Relaxed structures: I-43d Cu15Si4(100) on Fm-3m LaP(100)

1 cell of Cu15Si4(100) on 5 of LaP(100), with [001] along [01-3]; the film is strained by −0.3% and −0.3% in the plane and +0.4% along its normal. The learned potential PET-MAD placed the film on the substrate, for up to three pairs of terminations. DFT then relaxed up to 6 Å on each side of the interface, with the rest of the substrate held and the rest of the film rigid, and the same atoms of each slab alone.

The interface (75 Cu, 40 La, 40 P and 20 Si atoms), relaxed in r2SCAN+rVV10:
175
Lattice="4.2778 8.5556 0 -8.5556 4.2778 0 0 0 48" pbc="T T F"
P -0.001 0.009 6.885
La -2.137 2.151 6.936
P -4.279 4.287 6.885
P -0.001 4.287 6.885
La -6.415 6.429 6.936
La -2.137 6.429 6.936
La 2.141 6.429 6.936
P -4.279 8.565 6.885
P -0.001 8.565 6.885
La -2.137 10.707 6.936
P -2.145 2.144 9.847
P -6.423 6.421 9.847
P -2.145 6.422 9.847
P 2.133 6.421 9.847
P -2.145 10.699 9.847
La 0.003 0.008 9.88
La -4.275 4.286 9.88
La 0.003 4.286 9.88
La -4.275 8.564 9.88
La 0.003 8.564 9.88
P 0 0 12.86
La -2.139 2.139 12.86
P -4.278 4.278 12.86
P 0 4.278 12.86
La -6.417 6.417 12.86
La -2.139 6.417 12.86
La 2.139 6.417 12.86
P -4.278 8.556 12.86
P 0 8.556 12.86
La -2.139 10.694 12.86
La 0 0 15.885
P -2.139 2.139 15.885
La -4.278 4.278 15.885
La 0 4.278 15.885
P -6.417 6.417 15.885
P -2.139 6.417 15.885
P 2.139 6.417 15.885
La -4.278 8.556 15.885
La 0 8.556 15.885
P -2.139 10.694 15.885
P 0 0 18.91
La -2.139 2.139 18.91
P -4.278 4.278 18.91
P 0 4.278 18.91
La -6.417 6.417 18.91
La -2.139 6.417 18.91
La 2.139 6.417 18.91
P -4.278 8.556 18.91
P 0 8.556 18.91
La -2.139 10.694 18.91
La 0 0 21.934
P -2.139 2.139 21.934
La -4.278 4.278 21.934
La 0 4.278 21.934
P -6.417 6.417 21.934
P -2.139 6.417 21.934
P 2.139 6.417 21.934
La -4.278 8.556 21.934
La 0 8.556 21.934
P -2.139 10.694 21.934
P -0.008 4.297 24.925
La -6.402 6.383 24.885
La -2.14 6.417 24.932
La 2.142 6.408 24.933
P 0.009 8.527 24.928
P -4.276 8.551 24.926
La -2.151 10.719 24.885
La -2.139 2.134 24.952
P -4.233 4.283 25.007
P 4.236 8.542 25.007
P -6.412 6.382 27.712
P -2.14 10.714 27.71
La -0.014 4.126 27.818
La -4.276 8.549 27.845
La 0.017 8.688 27.824
P -2.138 2.129 28.04
La -4.342 4.25 28.072
La -8.487 4.289 28.071
P -2.098 6.417 28.282
P 2.101 6.394 28.272
Cu -6.255 6.926 29.846
Cu -2.306 10.178 29.845
Cu -3.652 6.659 30.082
Cu -4.91 10.439 30.082
Si 1.523 5.023 30.254
Si -1.532 7.812 30.26
Cu -2.136 2.141 30.366
Cu -0.994 5.476 30.497
Cu 0.961 7.345 30.53
Cu 0.125 3.194 30.991
Cu -3.278 4.332 31.017
Cu 3.262 8.493 31.011
Cu -0.126 9.649 30.987
Cu -5.446 3.394 31.197
Cu -7.405 5.162 31.199
Si -5.139 5.798 31.663
Cu -5.486 8.318 31.668
Cu -3.084 8.791 31.669
Si -3.429 11.31 31.66
Cu -2.59 6.418 32.241
Cu 2.585 6.413 32.242
Si -1.591 4.072 32.541
Cu 0.516 5.227 32.492
Cu -0.547 7.644 32.512
Si 1.582 8.764 32.543
Cu -0.857 1.822 32.761
Cu -3.432 2.457 32.767
Cu -6.928 6.818 33.067
Cu -1.638 10.29 33.068
Cu -6.422 4.277 33.296
Cu -3.919 4.791 33.501
Cu 3.909 8.046 33.499
Cu -4.566 7.212 33.656
Cu -4.005 9.9 33.655
Si 2.316 4.774 34.064
Si -2.338 8.063 34.071
Cu -1.21 5.795 34.188
Cu 1.196 7.043 34.186
Cu -0.009 3.672 34.452
Cu 0.001 9.171 34.464
Cu -2.423 3.423 34.841
Cu 2.414 9.415 34.839
Si 0.571 1.284 34.878
Si -4.862 2.999 34.88
Cu -5.503 5.292 35.333
Cu -3.066 11.825 35.333
Cu -3.176 6.264 35.573
Cu 3.162 6.575 35.573
Cu -4.285 8.558 35.696
Cu -6.579 7.449 35.818
Cu -1.991 9.668 35.818
Cu 1.004 5.499 36.058
Cu -1.018 7.34 36.058
Si -1.257 4.842 36.439
Si 1.243 7.999 36.44
Cu -3.45 1.866 36.536
Cu -0.839 2.418 36.535
Cu -3.697 4.265 36.882
Cu 3.681 8.574 36.882
Cu -5.792 3.052 37.218
Cu -7.058 5.51 37.218
Si -4.778 6.614 37.303
Si -3.791 10.503 37.302
Cu -2.983 8.302 37.77
Cu -5.584 8.811 37.773
Cu 0.546 3.904 37.895
Cu -0.56 8.933 37.896
Cu -0.007 6.418 38.054
Cu -2.471 5.952 38.158
Cu 2.459 6.884 38.156
Cu -1.813 3.543 38.511
Cu 1.798 9.292 38.513
Cu -5.174 4.838 38.822
Cu -3.4 12.277 38.819
Si -0.239 1.616 38.872
Si -4.054 2.669 38.87
Cu -6.395 6.877 39.207
Cu -2.178 10.237 39.205
Si 1.53 5.129 39.738
Si -1.544 7.704 39.74
Cu -3.848 7.068 39.798
Cu -4.73 10.047 39.805
Cu -0.893 5.422 40.083
Cu 0.882 7.41 40.084
Cu -3.22 4.515 40.32
Cu 3.206 8.326 40.323
Cu -2.146 2.141 40.468
Cu 0.153 3.28 40.463
Cu -0.165 9.557 40.457
Cu -5.446 3.381 40.823
Cu -7.396 5.176 40.821
Cu -5.575 8.101 41.132
Cu -2.996 9.012 41.126
Si -5.157 5.726 41.182
Si -3.411 11.387 41.175

The strained slab of I-43d Cu15Si4(100) alone (75 Cu and 20 Si atoms), relaxed in r2SCAN+rVV10:
95
Lattice="4.2778 8.5556 0 -8.5556 4.2778 0 0 0 25.6" pbc="T T F"
Cu -6.297 7.149 7.191
Cu -2.338 9.94 7.186
Si 1.431 5.052 7.39
Cu -3.837 7.444 7.357
Si -1.459 7.774 7.388
Cu -4.816 9.915 7.376
Cu 0.889 7.339 7.732
Cu -0.88 5.51 7.753
Cu -2.151 2.096 8.117
Cu -3.311 4.31 8.125
Cu 3.296 8.441 8.121
Cu 0.085 3.193 8.183
Cu -0.151 9.636 8.22
Cu -5.48 3.36 8.386
Cu -7.387 5.203 8.385
Si -5.095 5.838 8.733
Si -3.449 11.287 8.788
Cu -5.558 8.383 9.107
Cu -2.951 8.754 9.157
Cu -2.624 6.357 9.273
Cu 2.549 6.474 9.366
Si -1.619 4.058 9.691
Cu 0.571 5.123 9.733
Cu -0.587 7.651 9.722
Si 1.593 8.766 9.701
Cu -0.727 1.827 10.074
Cu -3.544 2.443 10.089
Cu -6.875 6.765 10.378
Cu -1.692 10.392 10.406
Cu -6.434 4.299 10.488
Cu -3.93 4.789 10.655
Cu 3.901 8.05 10.676
Cu -4.51 7.17 10.876
Cu -4.056 9.951 10.889
Si 2.312 4.79 11.33
Cu -1.247 5.79 11.339
Si -2.319 8.038 11.339
Cu 1.194 7.039 11.367
Cu -0.01 3.695 11.709
Cu -0.019 9.138 11.697
Cu -2.419 3.455 12.046
Cu 2.393 9.407 12.041
Si 0.556 1.257 12.121
Si -4.844 3.033 12.129
Cu -5.505 5.291 12.55
Cu -3.068 11.824 12.55
Cu -3.177 6.263 12.791
Cu 3.16 6.574 12.791
Cu -4.286 8.557 12.913
Cu -6.58 7.448 13.035
Cu -1.992 9.667 13.035
Cu 1.003 5.498 13.275
Cu -1.02 7.339 13.276
Si -1.258 4.841 13.656
Si 1.242 7.998 13.658
Cu -3.452 1.865 13.753
Cu -0.841 2.417 13.752
Cu -3.698 4.264 14.1
Cu 3.679 8.573 14.099
Cu -5.793 3.051 14.435
Cu -7.059 5.509 14.435
Si -4.78 6.613 14.52
Si -3.792 10.502 14.52
Cu -2.985 8.301 14.987
Cu -5.586 8.81 14.991
Cu 0.545 3.903 15.113
Cu -0.561 8.932 15.114
Cu -0.008 6.417 15.271
Cu -2.473 5.951 15.375
Cu 2.457 6.883 15.374
Cu -1.814 3.542 15.729
Cu 1.796 9.291 15.731
Cu -5.176 4.837 16.04
Cu -3.401 12.276 16.037
Si -0.24 1.615 16.089
Si -4.055 2.668 16.087
Cu -6.397 6.876 16.424
Cu -2.179 10.236 16.423
Si 1.529 5.128 16.956
Cu -3.849 7.067 17.015
Si -1.546 7.702 16.957
Cu -4.732 10.046 17.023
Cu -0.895 5.421 17.3
Cu 0.881 7.409 17.301
Cu -3.221 4.514 17.538
Cu 3.204 8.325 17.54
Cu -2.147 2.14 17.686
Cu 0.152 3.279 17.681
Cu -0.166 9.556 17.674
Cu -5.448 3.38 18.04
Cu -7.398 5.175 18.038
Cu -5.577 8.1 18.349
Cu -2.998 9.011 18.343
Si -5.158 5.726 18.4
Si -3.413 11.386 18.392

The interface (75 Cu, 40 La, 40 P and 20 Si atoms), relaxed in r2SCAN+rVV10:
175
Lattice="4.2778 8.5556 0 -8.5556 4.2778 0 0 0 48" pbc="T T F"
P -0.001 0.009 6.872
La -2.137 2.151 6.923
P -4.279 4.287 6.872
P -0.001 4.287 6.872
La -6.415 6.429 6.923
La -2.137 6.429 6.923
La 2.141 6.429 6.923
P -4.279 8.565 6.872
P -0.001 8.565 6.872
La -2.137 10.707 6.923
P -2.145 2.144 9.834
P -6.423 6.421 9.834
P -2.145 6.422 9.834
P 2.133 6.421 9.834
P -2.145 10.699 9.834
La 0.003 0.008 9.866
La -4.275 4.286 9.866
La 0.003 4.286 9.866
La -4.275 8.564 9.866
La 0.003 8.564 9.866
P 0 0 12.846
La -2.139 2.139 12.846
P -4.278 4.278 12.846
P 0 4.278 12.846
La -6.417 6.417 12.846
La -2.139 6.417 12.846
La 2.139 6.417 12.846
P -4.278 8.556 12.846
P 0 8.556 12.846
La -2.139 10.694 12.846
La 0 0 15.871
P -2.139 2.139 15.871
La -4.278 4.278 15.871
La 0 4.278 15.871
P -6.417 6.417 15.871
P -2.139 6.417 15.871
P 2.139 6.417 15.871
La -4.278 8.556 15.871
La 0 8.556 15.871
P -2.139 10.694 15.871
P 0 0 18.896
La -2.139 2.139 18.896
P -4.278 4.278 18.896
P 0 4.278 18.896
La -6.417 6.417 18.896
La -2.139 6.417 18.896
La 2.139 6.417 18.896
P -4.278 8.556 18.896
P 0 8.556 18.896
La -2.139 10.694 18.896
La 0 0 21.921
P -2.139 2.139 21.921
La -4.278 4.278 21.921
La 0 4.278 21.921
P -6.417 6.417 21.921
P -2.139 6.417 21.921
P 2.139 6.417 21.921
La -4.278 8.556 21.921
La 0 8.556 21.921
P -2.139 10.694 21.921
La -2.147 2.126 24.921
P -8.542 4.301 24.89
La -6.41 6.412 24.916
La -2.146 6.43 24.932
La 2.127 6.412 24.912
P 0.022 8.548 24.946
La -2.11 10.688 24.859
P -4.273 4.299 24.959
P 0.004 4.257 24.981
P -4.309 8.537 24.955
P -2.087 10.63 27.658
La -4.229 12.725 27.802
P -2.102 2.108 27.924
La -0.049 4.403 27.937
P 2.145 6.356 27.852
P -2.185 6.499 27.855
La -4.232 8.607 27.944
La -4.266 4.323 27.976
La -0.036 8.571 28.014
P -6.456 6.403 28.4
Cu -1.714 10.834 29.82
Cu -2.332 3.203 29.967
Cu 2.319 6.968 29.999
Si 2.393 9.46 29.983
Si -6.505 4.634 30.078
Cu -2.374 6.914 30.113
Cu 0.547 2.311 30.262
Cu 2.097 4.596 30.643
Cu -5.104 6.589 30.586
Cu -0.451 4.663 30.898
Cu -0.03 7.148 30.932
Cu -3.901 8.838 30.953
Cu -4.322 12.718 30.966
Cu 0.497 10.035 31.247
Si -1.594 8.968 31.331
Cu -4.779 3.845 31.381
Si -2.737 4.951 31.416
Cu -1.39 2.287 31.978
Cu -2.712 11.22 31.977
Cu 2.11 8.262 32.074
Si -5.059 10.568 32.155
Cu -6.874 5.396 32.264
Si 0.852 3.353 32.381
Cu 1.16 5.826 32.657
Cu -2.122 6.891 32.699
Cu -5.416 8.112 32.752
Cu -4.386 5.782 32.997
Cu -0.035 8.148 33.176
Cu -1.055 4.572 33.294
Cu -3.128 9.213 33.299
Cu -0.85 10.351 33.35
Cu -3.323 3.591 33.375
Si -2.643 1.347 33.843
Cu -4.065 12.119 33.807
Si -5.865 3.95 33.859
Cu -0.161 1.848 33.974
Cu -6.35 6.463 34.378
Cu 2.118 7.438 34.359
Cu 0.997 4.293 34.639
Cu -5.143 9.696 34.604
Si -0.189 6.407 34.722
Si -4.08 7.452 34.702
Cu -2.428 5.637 35.004
Cu -1.85 8.203 35.062
Cu -1.761 3.16 35.357
Cu -2.485 10.737 35.357
Cu -4.262 2.671 35.479
Cu -4.751 5.171 35.601
Cu 0.505 8.726 35.601
Cu -1.327 0.789 35.841
Cu -7.197 4.553 35.842
Si 0.515 2.481 36.236
Si -4.76 11.417 36.237
Cu 1.581 6.026 36.322
Cu -5.829 7.875 36.323
Cu -0.493 4.775 36.673
Cu -3.754 9.121 36.673
Si -3.01 4.251 37.042
Cu -3.467 6.717 37.016
Cu -0.779 7.179 37.017
Si -1.236 9.646 37.043
Cu -3.238 1.689 37.492
Cu -5.292 3.651 37.489
Cu -6.258 5.909 37.721
Cu 2.012 7.989 37.722
Cu 0.017 0.53 37.897
Cu -1.098 2.782 37.981
Cu -3.151 11.11 37.986
Cu 1.216 3.743 38.277
Cu -5.466 10.153 38.277
Cu -1.831 5.577 38.637
Cu -2.415 8.316 38.638
Si 0.58 6.04 38.654
Si -4.825 7.857 38.652
Cu -4.239 5.423 39.026
Cu -0.007 8.471 39.03
Cu -3.118 3.289 39.252
Cu -1.129 10.605 39.252
Si -1.965 0.985 39.576
Si -6.559 4.356 39.576
Cu 0.239 1.863 39.961
Cu -4.484 12.035 39.966
Cu -0.273 4.32 40.188
Cu -3.973 9.576 40.187
Cu 2.154 4.808 40.265
Cu -5.972 6.618 40.275
Cu 1.729 7.277 40.276
Cu -0.859 6.757 40.615
Cu -3.392 7.139 40.617
Cu -4.641 3.965 41.004
Si -2.473 4.992 40.963
Si -1.772 8.903 40.965
Cu 0.391 9.935 41.007
Cu -1.82 2.73 41.18
Cu -2.427 11.165 41.182

The strained slab of I-43d Cu15Si4(100) alone (75 Cu and 20 Si atoms), relaxed in r2SCAN+rVV10:
95
Lattice="4.2778 8.5556 0 -8.5556 4.2778 0 0 0 25.6" pbc="T T F"
Cu -2.969 3.075 7.249
Si -6.653 4.429 7.166
Si 2.403 9.487 7.167
Cu -1.299 10.836 7.249
Cu 0.252 1.836 7.535
Cu -4.503 12.078 7.534
Cu -0.377 4.363 7.933
Cu 2.153 4.817 7.928
Cu -3.876 9.553 7.931
Cu -5.837 6.55 8.065
Cu 1.586 7.362 8.065
Cu -0.826 6.702 8.28
Cu -3.428 7.213 8.279
Cu -4.817 4.168 8.57
Si -2.587 5.015 8.605
Si -1.67 8.898 8.606
Cu 0.558 9.736 8.558
Cu -1.566 2.578 9.154
Cu -2.692 11.338 9.158
Si 0.937 3.253 9.5
Cu -7.241 5.129 9.536
Cu 2.989 8.788 9.535
Si -5.19 10.662 9.501
Cu 1.024 5.751 9.855
Cu -5.276 8.164 9.856
Cu -4.371 5.844 10.235
Cu 0.117 8.072 10.236
Cu -2.127 6.958 10.332
Cu -1.069 4.6 10.485
Cu -3.183 9.315 10.486
Cu -3.381 3.659 10.596
Cu -0.87 10.26 10.591
Si -2.697 1.409 11.063
Si -5.834 3.951 11.064
Cu -0.221 1.898 11.165
Cu -4.033 12.02 11.167
Cu -6.37 6.467 11.495
Cu 2.116 7.449 11.494
Cu 0.94 4.264 11.845
Cu -5.194 9.653 11.846
Si -0.178 6.434 11.93
Si -4.077 7.483 11.931
Cu -2.391 5.617 12.34
Cu -1.863 8.299 12.341
Cu -1.765 3.169 12.574
Cu -2.489 10.747 12.574
Cu -4.266 2.68 12.697
Cu -4.754 5.181 12.819
Cu 0.501 8.735 12.819
Cu -1.331 0.798 13.059
Cu -7.2 4.562 13.059
Si 0.512 2.491 13.454
Cu 1.577 6.035 13.54
Cu -5.833 7.885 13.54
Si -4.764 11.427 13.454
Cu -0.496 4.785 13.891
Cu -3.758 9.131 13.89
Cu -3.471 6.727 14.233
Cu -0.783 7.189 14.234
Si -3.014 4.26 14.26
Si -1.24 9.656 14.26
Cu -3.242 1.698 14.709
Cu -5.295 3.66 14.707
Cu -6.262 5.919 14.939
Cu 2.009 7.999 14.939
Cu 0.013 0.539 15.114
Cu -1.101 2.792 15.199
Cu -3.155 11.119 15.203
Cu 1.213 3.752 15.494
Cu -5.47 10.163 15.495
Cu -1.835 5.586 15.855
Si 0.576 6.05 15.872
Si -4.829 7.866 15.87
Cu -2.418 8.325 15.856
Cu -4.242 5.432 16.244
Cu -0.011 8.48 16.247
Cu -3.122 3.299 16.47
Cu -1.133 10.615 16.47
Si -1.969 0.995 16.794
Si -6.563 4.365 16.794
Cu 0.236 1.873 17.179
Cu -4.488 12.044 17.183
Cu -0.277 4.33 17.405
Cu -3.976 9.585 17.405
Cu 2.15 4.817 17.483
Cu -5.976 6.628 17.493
Cu 1.725 7.287 17.493
Cu -0.862 6.767 17.832
Cu -3.396 7.149 17.835
Cu -4.644 3.974 18.221
Si -2.477 5.002 18.181
Si -1.775 8.912 18.182
Cu 0.387 9.944 18.225
Cu -1.824 2.74 18.397
Cu -2.431 11.175 18.399

The interface (75 Cu, 40 La, 40 P and 20 Si atoms), relaxed in r2SCAN+rVV10:
175
Lattice="4.2778 8.5556 0 -8.5556 4.2778 0 0 0 48" pbc="T T F"
P -0.001 0.009 6.884
La -2.137 2.151 6.935
P -4.279 4.287 6.884
P -0.001 4.287 6.884
La -6.415 6.429 6.935
La -2.137 6.429 6.935
La 2.141 6.429 6.935
P -4.279 8.565 6.884
P -0.001 8.565 6.884
La -2.137 10.707 6.935
P -2.145 2.144 9.846
P -6.423 6.421 9.846
P -2.145 6.422 9.846
P 2.133 6.421 9.846
P -2.145 10.699 9.846
La 0.003 0.008 9.878
La -4.275 4.286 9.878
La 0.003 4.286 9.878
La -4.275 8.564 9.878
La 0.003 8.564 9.878
P 0 0 12.858
La -2.139 2.139 12.858
P -4.278 4.278 12.858
P 0 4.278 12.858
La -6.417 6.417 12.858
La -2.139 6.417 12.858
La 2.139 6.417 12.858
P -4.278 8.556 12.858
P 0 8.556 12.858
La -2.139 10.694 12.858
La 0 0 15.883
P -2.139 2.139 15.883
La -4.278 4.278 15.883
La 0 4.278 15.883
P -6.417 6.417 15.883
P -2.139 6.417 15.883
P 2.139 6.417 15.883
La -4.278 8.556 15.883
La 0 8.556 15.883
P -2.139 10.694 15.883
P 0 0 18.908
La -2.139 2.139 18.908
P -4.278 4.278 18.908
P 0 4.278 18.908
La -6.417 6.417 18.908
La -2.139 6.417 18.908
La 2.139 6.417 18.908
P -4.278 8.556 18.908
P 0 8.556 18.908
La -2.139 10.694 18.908
La 0 0 21.933
P -2.139 2.139 21.933
La -4.278 4.278 21.933
La 0 4.278 21.933
P -6.417 6.417 21.933
P -2.139 6.417 21.933
P 2.139 6.417 21.933
La -4.278 8.556 21.933
La 0 8.556 21.933
P -2.139 10.694 21.933
P -0.011 4.256 24.896
La -6.414 6.41 24.932
La -2.16 6.426 24.861
La 2.131 6.432 24.911
P -4.286 8.577 24.908
P -0.013 0.02 25.012
La -2.15 2.126 24.968
P -4.272 4.253 24.965
P -0.012 8.576 24.965
La -2.147 10.714 24.964
P -2.186 6.465 27.685
La -0.048 4.301 27.804
P -6.323 6.419 27.896
P 2.099 6.436 27.854
La -0.062 8.548 27.931
La -4.256 8.656 27.851
La -4.278 4.229 27.954
La 4.242 8.532 28.039
P -2.175 10.769 28.034
P -2.233 2.091 28.204
Cu 2.242 5.545 29.917
Cu -7.348 6.486 29.926
Cu -4.931 6.458 29.877
Si -2.479 6.925 29.89
Cu -1.163 2.399 30.366
Cu 0.87 10.18 30.438
Cu -2.311 11.132 30.433
Cu -0.149 6.582 30.583
Si 0.391 4.247 30.677
Cu -2.018 4.801 30.677
Cu 2.125 7.918 30.707
Cu -1.294 8.877 30.812
Cu -4.453 3.856 30.944
Cu -3.826 8.497 31.003
Cu 0.073 0.238 31.114
Si -4.556 10.691 31.38
Si -6.219 5.217 31.569
Cu -6.092 7.853 31.639
Cu -3.873 6.05 31.99
Cu 1.55 5.86 32.214
Si -2.696 3.361 32.389
Cu -1.7 7.041 32.437
Si 0.508 8.196 32.364
Cu -1.886 1.211 32.581
Cu 0.462 2.235 32.555
Cu -0.396 10.437 32.564
Cu -0.598 4.662 32.66
Cu -2.733 9.691 32.838
Cu -3.052 12.17 33.035
Cu 2.976 7.502 33.264
Cu -4.926 4.223 33.402
Cu -5.019 9.301 33.49
Cu -5.812 6.492 33.644
Si 1.296 4.167 33.942
Si -3.472 7.47 33.923
Cu -2.483 5.163 33.971
Cu 0.101 6.521 34.082
Cu -1.116 3.018 34.347
Cu -1.083 8.618 34.307
Si -0.475 0.708 34.674
Cu -3.52 2.753 34.678
Cu 1.369 8.754 34.666
Si -1.665 10.935 34.724
Cu -4.12 11.246 35.14
Cu -6.614 4.618 35.232
Cu -4.264 5.651 35.418
Cu 2.074 5.961 35.418
Cu -5.373 7.945 35.54
Cu 0.889 2.558 35.662
Cu -3.079 9.055 35.662
Cu -0.084 4.886 35.903
Cu -2.106 6.727 35.903
Si -2.337 4.239 36.276
Si 0.181 7.378 36.314
Cu -1.913 1.812 36.37
Cu -0.248 9.823 36.384
Cu -4.806 3.678 36.74
Cu 2.587 7.969 36.72
Cu -8.14 4.908 37.091
Si -4.858 9.896 37.104
Cu -2.616 11.016 37.06
Si -5.859 6.025 37.156
Cu 1.765 3.971 37.492
Cu -4.071 7.716 37.637
Cu -1.638 8.333 37.729
Cu -0.584 3.307 37.776
Cu -1.006 5.862 37.932
Cu -3.517 5.383 37.97
Cu 1.462 6.321 38.132
Cu -2.94 2.951 38.305
Cu 0.706 8.702 38.379
Si -1.334 1.026 38.697
Cu -6.309 4.244 38.683
Si -0.885 10.639 38.715
Cu -4.575 11.63 38.675
Cu -7.414 6.358 39.059
Cu -3.171 9.678 39.083
Cu -5.532 9.088 39.329
Si 0.482 4.509 39.621
Si -2.57 7.117 39.595
Cu -4.84 6.452 39.697
Cu -1.993 4.794 39.895
Cu -4.33 3.932 40.145
Cu -0.174 6.776 40.06
Cu -3.253 1.656 40.314
Cu -0.923 2.658 40.306
Cu 2.082 7.933 40.292
Cu -1.172 8.954 40.318
Cu 0.13 0.306 40.586
Cu -2.283 11.345 40.713
Si -6.217 5.14 41.043
Cu -6.578 7.503 41.048
Cu -3.981 8.445 41.034
Si -4.575 10.789 40.984
Cu 1.797 5.7 41.19

The strained slab of I-43d Cu15Si4(100) alone (75 Cu and 20 Si atoms), relaxed in r2SCAN+rVV10:
95
Lattice="4.2778 8.5556 0 -8.5556 4.2778 0 0 0 25.6" pbc="T T F"
Cu 1.146 2.317 7.129
Si 0.311 4.483 7.308
Cu -4.922 6.716 7.27
Si -2.578 7.137 7.266
Cu -5.93 9.405 7.29
Cu -0.239 6.77 7.6
Cu -2.031 4.915 7.707
Cu -4.382 3.883 8.019
Cu 2.176 7.868 8.004
Cu 0.921 10.094 8.013
Cu -1.07 2.595 8.056
Cu -1.385 9.016 8.183
Cu 0.057 0.333 8.252
Cu -2.234 11.369 8.409
Cu -3.904 8.49 8.619
Si -6.233 5.257 8.673
Si -4.53 10.767 8.693
Cu -6.504 7.817 8.986
Cu -3.778 5.937 9.273
Cu 1.409 5.891 9.253
Si -2.742 3.463 9.606
Cu -0.538 4.513 9.625
Cu -1.664 7.022 9.631
Si 0.481 8.185 9.59
Cu -1.86 1.212 9.939
Cu -0.396 10.41 9.991
Cu 0.512 1.983 10.157
Cu -2.824 9.82 10.337
Cu -3.295 12.339 10.401
Cu -5.022 4.211 10.556
Cu 2.787 7.428 10.578
Cu -5.154 9.279 10.685
Cu -5.712 6.54 10.844
Si 1.209 4.2 11.204
Cu -2.355 5.2 11.238
Si -3.46 7.483 11.163
Cu 0.086 6.449 11.272
Cu -1.133 3.099 11.589
Cu -1.127 8.545 11.593
Cu -3.538 2.861 11.947
Cu 1.294 8.808 11.934
Si -0.542 0.691 11.994
Si -1.67 11 12.029
Cu -4.171 11.234 12.414
Cu -6.613 4.68 12.478
Cu -4.283 5.67 12.673
Cu 2.055 5.981 12.673
Cu -5.392 7.964 12.795
Cu 0.87 2.578 12.917
Cu -3.098 9.074 12.917
Cu -0.103 4.905 13.157
Cu -2.125 6.746 13.158
Si -2.356 4.258 13.531
Cu -1.932 1.831 13.625
Si 0.162 7.397 13.569
Cu -0.267 9.843 13.639
Cu -4.825 3.697 13.995
Cu 2.569 7.989 13.974
Cu -8.159 4.927 14.346
Cu -2.635 11.035 14.315
Si -5.878 6.044 14.411
Si -4.877 9.915 14.359
Cu 1.746 3.99 14.746
Cu -4.09 7.735 14.892
Cu -0.603 3.326 15.031
Cu -1.656 8.352 14.983
Cu -3.536 5.402 15.225
Cu -1.025 5.881 15.187
Cu 1.443 6.34 15.387
Cu -2.959 2.97 15.56
Cu 0.687 8.721 15.634
Cu -6.328 4.264 15.938
Cu -4.594 11.649 15.93
Si -1.353 1.045 15.952
Si -0.904 10.659 15.97
Cu -7.433 6.377 16.314
Cu -3.19 9.697 16.338
Cu -5.551 9.107 16.584
Si 0.463 4.528 16.876
Si -2.589 7.137 16.85
Cu -4.859 6.471 16.952
Cu -2.012 4.813 17.149
Cu -0.193 6.795 17.315
Cu -4.349 3.951 17.4
Cu 2.063 7.952 17.547
Cu -3.272 1.676 17.569
Cu -0.943 2.677 17.561
Cu -1.191 8.974 17.573
Cu 0.111 0.326 17.841
Cu -2.302 11.364 17.968
Si -4.594 10.808 18.239
Si -6.236 5.159 18.298
Cu -6.597 7.522 18.302
Cu -4 8.464 18.289
Cu 1.778 5.719 18.445
